Relaxed surfaces of K2HgCd2Te4 (Ibam)

Miller indices refer to the conventional cell with roughly a = 6.7 Å, b = 12.9 Å, c = 14.6 Å. A slab's termination, or an adsorbate's site, needn't be the most stable one. Unless it was free, the lattice is the bulk crystal's, which may come from another functional.

A (011) slab (8 Cd, 4 Hg, 8 K and 16 Te atoms), relaxed in r2SCAN with the first 22 atoms held:
36
Lattice="6.7616 0 0 3.3808 9.9035 0 0 0 34.887" pbc="T T F"
Cd 6.762 7.126 12.342
Te 8.581 9.243 12.549
Te 8.323 4.602 12.633
Cd 3.381 6.719 12.84
K 1.766 0.993 13.786
Te 5.201 7.343 14.873
Hg 6.762 4.939 15.017
Te 5.201 2.535 15.161
K 8.527 8.885 16.248
Cd 3.381 3.159 17.194
Te 8.323 5.277 17.401
Te 1.82 0.635 17.485
Cd 6.762 2.752 17.693
K 4.996 6.93 18.639
Te 4.942 3.376 19.726
Hg 3.381 0.973 19.87
Te 8.323 8.472 20.014
K 8.377 4.918 21.101
Cd 3.381 9.097 22.047
Te 1.82 1.31 22.254
Te 4.942 6.572 22.338
Cd 6.762 8.689 22.545
Te 8.195 8.535 7.702
K 8.28 5.325 9.13
Cd 6.034 8.993 9.305
Hg 9.563 9.59 9.772
Te 1.535 1.464 10.183
Te 4.915 6.491 10.297
K 5.047 2.985 11.59
K 5.096 2.927 23.297
Te 8.609 9.324 24.59
Te 1.846 4.448 24.704
Hg 3.96 6.225 25.115
Cd 7.489 6.822 25.582
K 1.862 0.587 25.757
Te 5.328 7.28 27.185
